Relaxed structures from a DFT study of Rh on W's site at the 1/2⟨111⟩ edge dislocation in W (Im-3m)

They can include metastable forms and reference structures, such as a clean host or a free molecule. Learned potentials proposed many of the starting structures, and made any amorphous part.

The defect in the dipole's cell (RhW608), relaxed in PBEsol with the first 428 atoms held:
609
Lattice="39.8148 0 0 0.4843 31.2347 -2.5757 0 0 7.7272" pbc="T T T"
W 0.711 15.689 -1.291
W 3.355 15.82 -1.294
W 16.659 15.759 -1.286
W 6.01 15.929 -1.294
W 14.012 15.882 -1.284
W 8.679 15.984 -1.291
W 11.351 15.967 -1.287
W 0.592 20.234 -1.29
W 3.272 20.339 -1.292
W 16.762 20.297 -1.286
W 5.967 20.417 -1.292
W 11.377 20.444 -1.288
W 14.076 20.389 -1.286
W 8.672 20.455 -1.29
W 0.388 24.712 -1.285
W 3.152 24.807 -1.289
W 16.925 24.777 -1.291
W 5.909 24.88 -1.291
W 8.663 24.918 -1.29
W 11.415 24.911 -1.289
W 14.168 24.861 -1.289
W 22.781 28.905 -1.29
W 19.92 29.047 -1.291
W 37.164 28.962 -1.287
W 40.011 29.091 -1.287
W 3.028 29.21 -1.289
W 17.08 29.177 -1.29
W 5.849 29.31 -1.29
W 14.257 29.289 -1.29
W 8.653 29.368 -1.291
W 11.45 29.361 -1.29
W 5.374 9.097 -0.057
W 7.901 9.272 -0.063
W 0.574 0.068 -0.001
W 17.627 0.074 -0.002
W 3.426 0.197 -0.001
W 14.772 0.211 -0.003
W 6.273 0.311 -0.003
W 11.928 0.324 0
W 9.102 0.365 -0.002
W 26.237 4.12 -0.001
W 29.012 4.095 0
W 31.789 4.123 0.001
W 23.455 4.192 0
W 34.573 4.195 0
W 20.657 4.295 0.002
W 37.372 4.295 -0.003
W 0.37 4.408 -0.006
W 17.84 4.415 0.005
W 3.21 4.536 -0.01
W 14.991 4.553 0.006
W 6.105 4.687 -0.01
W 12.079 4.715 -0.001
W 9.093 4.819 0
W 23.569 8.638 -0.002
W 26.292 8.576 -0.002
W 29.019 8.553 -0.001
W 31.748 8.574 0.001
W 34.474 8.634 0.002
W 20.855 8.729 0.001
W 37.193 8.722 -0.002
W 18.154 8.838 0.008
W 39.901 8.827 -0.008
W 2.76 8.949 -0.023
W 15.489 8.968 0.026
W 10.375 9.293 0.041
W 18.364 13.384 -0.001
W 39.701 13.363 0
W 2.523 13.502 -0.004
W 15.731 13.528 0.002
W 5.157 13.643 -0.005
W 7.801 13.742 -0.004
W 13.098 13.666 0.002
W 10.452 13.753 0
W 2.43 18.047 -0.005
W 5.097 18.148 -0.005
W 15.82 18.071 0.002
W 7.779 18.21 -0.003
W 10.468 18.217 0
W 13.151 18.166 0.002
W 2.308 22.552 -0.002
W 5.031 22.632 -0.004
W 15.933 22.578 -0.001
W 7.758 22.681 -0.003
W 10.486 22.687 -0.001
W 13.212 22.651 0
W 18.875 26.91 -0.005
W 39.164 26.873 0.003
W 2.158 26.983 0
W 16.072 27.02 -0.002
W 4.952 27.076 -0.002
W 7.733 27.134 -0.003
W 10.508 27.145 -0.002
W 13.285 27.104 -0.001
W 27.611 30.897 -0.001
W 30.434 30.887 0.001
W 24.773 30.992 0
W 33.269 30.965 0
W 21.919 31.124 0
W 36.119 31.087 -0.002
W 38.972 31.217 -0.001
W 12.895 9.13 0.063
W 7.845 6.914 1.249
W 25.276 1.925 1.288
W 28.078 1.872 1.288
W 30.875 1.887 1.288
W 22.458 2.027 1.288
W 33.685 1.962 1.288
W 36.509 2.071 1.286
W 19.623 2.152 1.289
W 39.346 2.193 1.285
W 2.385 2.325 1.284
W 16.77 2.29 1.288
W 13.895 2.44 1.286
W 5.261 2.468 1.286
W 8.141 2.579 1.282
W 11.014 2.568 1.288
W 28.098 6.325 1.287
W 30.85 6.332 1.288
W 22.591 6.436 1.289
W 25.346 6.362 1.287
W 33.605 6.383 1.288
W 19.829 6.534 1.292
W 36.365 6.465 1.286
W 17.058 6.646 1.3
W 39.13 6.564 1.281
W 2.091 6.674 1.271
W 4.908 6.789 1.259
W 14.248 6.765 1.31
W 11.331 6.902 1.325
W 36.219 10.936 1.29
W 20.054 11.022 1.287
W 38.894 11.047 1.287
W 17.401 11.149 1.293
W 1.731 11.175 1.279
W 4.355 11.326 1.27
W 14.775 11.3 1.302
W 6.958 11.479 1.267
W 9.565 11.543 1.288
W 12.173 11.461 1.306
W 1.592 15.734 1.284
W 17.539 15.714 1.289
W 14.896 15.844 1.292
W 4.239 15.86 1.281
W 12.24 15.945 1.29
W 6.899 15.955 1.283
W 9.57 15.986 1.287
W 1.483 20.271 1.284
W 17.653 20.261 1.288
W 4.169 20.369 1.283
W 6.868 20.435 1.285
W 12.278 20.431 1.289
W 14.973 20.361 1.29
W 9.574 20.457 1.287
W 1.309 24.746 1.289
W 17.845 24.745 1.283
W 4.072 24.835 1.286
W 15.086 24.836 1.286
W 6.828 24.898 1.285
W 9.58 24.921 1.286
W 12.332 24.899 1.287
W 35.253 28.87 1.289
W 20.871 29.001 1.285
W 38.115 29.006 1.289
W 1.141 29.131 1.288
W 18.025 29.135 1.285
W 3.97 29.246 1.286
W 6.786 29.336 1.285
W 12.383 29.343 1.285
W 15.196 29.255 1.286
W 9.586 29.374 1.285
W 3.644 8.994 2.544
W 6.228 9.16 2.504
W 8.746 9.3 2.54
W 18.579 0.028 2.575
W 1.525 0.112 2.575
W 4.377 0.238 2.574
W 15.724 0.166 2.573
W 7.218 0.338 2.571
W 12.874 0.291 2.574
W 10.042 0.362 2.574
W 27.163 4.106 2.575
W 29.937 4.099 2.576
W 32.716 4.143 2.576
W 24.384 4.164 2.575
W 35.505 4.226 2.575
W 21.591 4.258 2.577
W 38.308 4.331 2.572
W 1.313 4.449 2.568
W 18.781 4.373 2.579
W 15.946 4.505 2.583
W 4.167 4.583 2.566
W 7.089 4.737 2.574
W 13.058 4.661 2.581
W 10.076 4.81 2.566
W 24.476 8.614 2.573
W 27.2 8.563 2.574
W 29.928 8.555 2.576
W 32.656 8.59 2.577
W 21.758 8.696 2.575
W 35.381 8.661 2.577
W 19.052 8.8 2.581
W 38.098 8.755 2.572
W 0.982 8.865 2.564
W 16.375 8.921 2.593
W 13.754 9.07 2.625
W 11.222 9.255 2.642
W 19.244 13.339 2.574
W 37.936 13.276 2.577
W 0.766 13.408 2.574
W 16.608 13.479 2.577
W 3.401 13.55 2.571
W 13.976 13.623 2.578
W 6.037 13.683 2.571
W 11.336 13.732 2.577
W 8.685 13.758 2.573
W 0.66 17.966 2.572
W 16.705 18.033 2.577
W 3.317 18.084 2.57
W 14.043 18.138 2.578
W 5.99 18.174 2.571
W 8.675 18.219 2.573
W 11.364 18.205 2.576
W 0.498 22.487 2.577
W 16.838 22.548 2.574
W 3.215 22.581 2.572
W 14.12 22.63 2.576
W 5.939 22.653 2.572
W 8.667 22.688 2.573
W 11.395 22.68 2.575
W 19.814 26.871 2.57
W 40.102 26.911 2.577
W 3.09 27.016 2.574
W 17.005 26.986 2.572
W 5.88 27.1 2.573
W 8.658 27.144 2.573
W 11.433 27.137 2.574
W 14.212 27.08 2.574
W 28.553 30.881 2.576
W 31.377 30.904 2.578
W 25.72 30.953 2.575
W 34.218 31.004 2.575
W 22.871 31.078 2.576
W 37.07 31.13 2.574
W 20.015 31.216 2.575
W 3.022 6.712 3.841
W 5.87 6.835 3.829
W 5.223 11.382 3.842
W 7.826 11.514 3.846
W 26.212 1.9 3.864
W 29.01 1.869 3.864
W 31.81 1.906 3.864
W 23.399 1.989 3.863
W 34.625 1.996 3.863
W 20.57 2.109 3.864
W 37.454 2.111 3.861
W 0.48 2.236 3.86
W 17.724 2.243 3.864
W 3.342 2.372 3.86
W 14.856 2.39 3.862
W 6.223 2.512 3.862
W 11.973 2.532 3.86
W 9.099 2.584 3.859
W 26.263 6.345 3.862
W 29.015 6.322 3.863
W 31.768 6.345 3.864
W 23.51 6.408 3.863
W 34.524 6.407 3.863
W 20.75 6.499 3.866
W 37.286 6.497 3.86
W 0.238 6.599 3.854
W 17.984 6.607 3.872
W 15.193 6.724 3.884
W 8.96 6.919 3.85
W 12.319 6.864 3.899
W 20.943 10.983 3.861
W 37.113 10.971 3.865
W 18.283 11.105 3.866
W 39.78 11.088 3.86
W 2.609 11.222 3.852
W 15.648 11.246 3.874
W 13.041 11.413 3.883
W 10.437 11.53 3.874
W 39.646 15.643 3.862
W 18.419 15.668 3.863
W 2.473 15.778 3.858
W 15.778 15.802 3.867
W 5.124 15.897 3.857
W 13.127 15.916 3.867
W 7.788 15.974 3.86
W 10.46 15.981 3.864
W 2.377 20.306 3.859
W 15.868 20.331 3.865
W 5.068 20.395 3.859
W 7.77 20.447 3.861
W 13.178 20.412 3.865
W 10.476 20.453 3.863
W 18.767 24.71 3.857
W 39.28 24.678 3.868
W 2.231 24.778 3.863
W 16.005 24.808 3.861
W 4.99 24.859 3.861
W 7.746 24.911 3.861
W 10.498 24.919 3.862
W 13.25 24.882 3.862
W 36.209 28.917 3.865
W 21.824 28.954 3.861
W 39.063 29.049 3.864
W 18.971 29.092 3.86
W 2.086 29.171 3.863
W 16.137 29.217 3.861
W 4.91 29.28 3.861
W 13.319 29.319 3.861
W 7.72 29.356 3.861
W 10.518 29.371 3.861
W 16.676 0.12 5.149
W 5.325 0.277 5.149
W 13.822 0.253 5.149
W 8.161 0.356 5.148
W 36.438 4.259 5.149
W 39.246 4.369 5.146
W 2.259 4.491 5.142
W 5.133 4.634 5.141
W 11.078 4.768 5.137
W 25.384 8.593 5.149
W 39.001 8.79 5.146
W 1.873 8.905 5.135
W 4.513 9.043 5.108
W 7.064 9.223 5.073
W 20.125 13.295 5.148
W 1.645 13.455 5.149
W 4.278 13.598 5.146
W 6.918 13.717 5.147
W 1.544 18.008 5.147
W 4.206 18.118 5.146
W 6.884 18.195 5.147
W 17.742 22.515 5.148
W 4.122 22.608 5.147
W 6.848 22.669 5.148
W 20.755 26.829 5.144
W 17.939 26.949 5.147
W 6.806 27.119 5.148
W 9.583 27.148 5.149
W 15.141 27.052 5.149
W 39.438 0.025 5.15
W 2.475 0.155 5.151
W 10.984 0.347 5.151
W 25.311 4.14 5.151
W 28.088 4.098 5.151
W 30.863 4.108 5.152
W 22.524 4.224 5.152
W 33.644 4.167 5.151
W 19.72 4.334 5.154
W 16.896 4.459 5.158
W 14.028 4.606 5.156
W 8.095 4.783 5.159
W 28.11 8.556 5.15
W 30.838 8.562 5.152
W 33.565 8.611 5.153
W 22.663 8.666 5.15
W 36.287 8.69 5.151
W 19.952 8.763 5.154
W 17.263 8.878 5.163
W 14.616 9.017 5.187
W 12.057 9.2 5.225
W 9.556 9.3 5.156
W 38.819 13.319 5.152
W 17.486 13.431 5.151
W 14.854 13.577 5.154
W 12.218 13.703 5.154
W 9.568 13.762 5.15
W 17.589 17.992 5.153
W 14.932 18.106 5.154
W 9.572 18.221 5.15
W 12.259 18.189 5.153
W 1.403 22.52 5.151
W 15.027 22.606 5.151
W 9.577 22.69 5.15
W 12.304 22.668 5.151
W 38.225 26.834 5.155
W 1.223 26.947 5.152
W 4.022 27.047 5.15
W 12.358 27.123 5.15
W 26.667 30.92 5.15
W 29.493 30.878 5.151
W 32.322 30.931 5.152
W 23.822 31.034 5.152
W 35.168 31.045 5.15
W 20.968 31.17 5.151
W 38.021 31.173 5.15
W 27.145 1.883 6.44
W 29.943 1.875 6.44
W 32.746 1.932 6.439
W 24.338 1.955 6.439
W 35.567 2.032 6.438
W 21.515 2.067 6.44
W 18.675 2.197 6.44
W 38.399 2.151 6.436
W 1.431 2.28 6.436
W 15.814 2.339 6.439
W 4.301 2.42 6.437
W 12.933 2.49 6.436
W 7.182 2.55 6.436
W 10.057 2.582 6.439
W 27.181 6.332 6.438
W 29.933 6.325 6.439
W 24.428 6.383 6.439
W 32.686 6.362 6.44
W 35.444 6.435 6.438
W 21.671 6.467 6.441
W 38.208 6.53 6.435
W 1.163 6.636 6.426
W 18.907 6.569 6.446
W 3.961 6.749 6.413
W 6.849 6.882 6.393
W 21.835 10.947 6.436
W 38.005 11.008 6.439
W 0.849 11.131 6.433
W 19.167 11.063 6.44
W 16.523 11.196 6.447
W 3.483 11.273 6.424
W 6.089 11.435 6.417
W 8.694 11.537 6.429
W 16.128 6.685 6.456
W 13.293 6.811 6.466
W 10.273 6.922 6.451
W 13.906 11.357 6.457
W 11.304 11.501 6.455
W 27.318 19.747 -1.358
W 19.3 15.623 -1.289
W 29.915 19.71 -1.261
W 32.509 19.796 -1.256
W 24.702 19.894 -1.31
W 35.117 19.966 -1.271
W 22.081 20.051 -1.302
W 37.75 20.111 -1.282
W 19.434 20.182 -1.292
W 28.28 24.331 -1.305
W 25.297 24.434 -1.318
W 34.627 24.492 -1.262
W 22.468 24.56 -1.308
W 37.43 24.606 -1.276
W 19.69 24.673 -1.297
W 28.536 28.661 -1.29
W 31.409 28.687 -1.286
W 25.658 28.758 -1.288
W 34.289 28.817 -1.287
W 31.716 24.346 -1.249
W 26.56 22.05 -0.082
W 29.024 13.021 -0.001
W 31.712 13.048 0.003
W 23.666 13.142 -0.004
W 26.338 13.059 -0.004
W 34.389 13.124 0.002
W 37.052 13.234 0.003
W 21.008 13.254 -0.004
W 29.031 17.486 0
W 31.678 17.527 0.006
W 26.387 17.551 -0.006
W 34.319 17.64 0.008
W 23.75 17.673 -0.009
W 21.116 17.816 -0.004
W 36.952 17.785 0.003
W 18.474 17.95 0
W 39.593 17.922 -0.002
W 29.066 21.938 -0.02
W 23.993 22.231 -0.042
W 34.091 22.193 0.05
W 36.725 22.336 0.018
W 21.341 22.366 -0.016
W 18.646 22.48 -0.005
W 39.411 22.452 0.004
W 30.481 26.449 -0.01
W 27.497 26.49 0.008
W 24.565 26.64 -0.007
W 33.448 26.596 0.007
W 36.332 26.75 0.007
W 21.699 26.785 -0.009
W 31.548 22.002 0.082
W 25.418 10.833 1.284
W 28.12 10.792 1.286
W 30.826 10.795 1.288
W 33.527 10.848 1.291
W 22.729 10.915 1.283
W 25.477 15.341 1.286
W 28.136 15.266 1.285
W 30.812 15.259 1.285
W 33.473 15.345 1.294
W 22.821 15.446 1.28
W 36.125 15.462 1.292
W 20.18 15.578 1.285
W 38.766 15.598 1.288
W 28.165 19.73 1.254
W 25.572 19.836 1.254
W 33.378 19.85 1.311
W 22.958 20.003 1.272
W 35.992 20.017 1.302
W 20.317 20.14 1.282
W 38.631 20.153 1.291
W 29.481 24.334 1.281
W 26.278 24.384 1.253
W 32.708 24.394 1.322
W 23.401 24.521 1.263
W 35.567 24.531 1.308
W 20.613 24.636 1.276
W 38.356 24.643 1.296
W 26.618 28.716 1.289
W 29.494 28.659 1.288
W 32.368 28.725 1.287
W 23.737 28.856 1.286
W 30.761 19.722 1.352
W 27.397 21.976 2.507
W 24.859 22.185 2.518
W 27.232 13.04 2.572
W 29.92 13.026 2.577
W 24.555 13.11 2.57
W 32.607 13.066 2.579
W 21.892 13.214 2.572
W 35.279 13.158 2.579
W 27.284 17.542 2.584
W 29.923 17.46 2.564
W 24.629 17.627 2.568
W 32.559 17.559 2.588
W 35.197 17.688 2.582
W 21.994 17.769 2.57
W 37.833 17.832 2.577
W 19.357 17.906 2.575
W 29.887 21.957 2.604
W 34.959 22.244 2.612
W 22.229 22.324 2.554
W 19.548 22.444 2.568
W 37.617 22.377 2.587
W 28.502 26.447 2.586
W 31.486 26.492 2.57
W 25.531 26.587 2.568
W 22.648 26.739 2.566
W 34.419 26.654 2.582
W 37.28 26.792 2.582
W 32.384 22.062 2.658
W 26.416 19.796 3.83
W 23.829 19.952 3.842
W 27.258 24.338 3.824
W 24.346 24.479 3.836
W 21.538 24.598 3.849
W 26.318 10.815 3.86
W 29.021 10.786 3.863
W 31.727 10.809 3.865
W 23.623 10.883 3.859
W 34.427 10.873 3.867
W 26.359 15.304 3.857
W 29.027 15.259 3.862
W 31.697 15.287 3.869
W 23.704 15.406 3.857
W 34.358 15.38 3.869
W 21.06 15.533 3.86
W 37.004 15.507 3.867
Rh 29.041 19.647 3.852
W 31.664 19.761 3.897
W 34.249 19.912 3.887
W 21.202 20.097 3.855
W 36.867 20.065 3.873
W 18.545 20.222 3.862
W 39.519 20.194 3.864
W 30.707 24.314 3.878
W 33.676 24.446 3.891
W 36.501 24.569 3.88
W 27.577 28.681 3.863
W 30.452 28.664 3.867
W 24.696 28.807 3.863
W 33.329 28.769 3.863
W 28.128 13.03 5.149
W 25.444 13.08 5.146
W 22.778 13.176 5.147
W 30.781 17.522 5.143
W 25.507 17.588 5.138
W 22.872 17.722 5.144
W 20.235 17.862 5.149
W 28.226 21.964 5.099
W 25.719 22.118 5.08
W 23.115 22.279 5.121
W 20.445 22.406 5.14
W 29.493 26.423 5.149
W 26.505 26.535 5.146
W 23.602 26.692 5.143
W 30.817 13.032 5.153
W 33.499 13.094 5.156
W 36.167 13.194 5.154
W 28.14 17.471 5.164
W 33.439 17.595 5.158
W 36.075 17.736 5.157
W 38.71 17.878 5.151
W 30.705 21.935 5.203
W 33.229 22.143 5.22
W 35.838 22.292 5.176
W 38.511 22.415 5.159
W 32.475 26.543 5.156
W 35.378 26.703 5.159
W 27.217 10.799 6.437
W 29.923 10.79 6.44
W 32.628 10.825 6.441
W 24.52 10.858 6.435
W 35.323 10.904 6.442
W 27.243 15.271 6.44
W 29.918 15.261 6.44
W 32.582 15.32 6.439
W 24.587 15.369 6.432
W 35.241 15.42 6.446
W 21.939 15.488 6.434
W 37.886 15.552 6.441
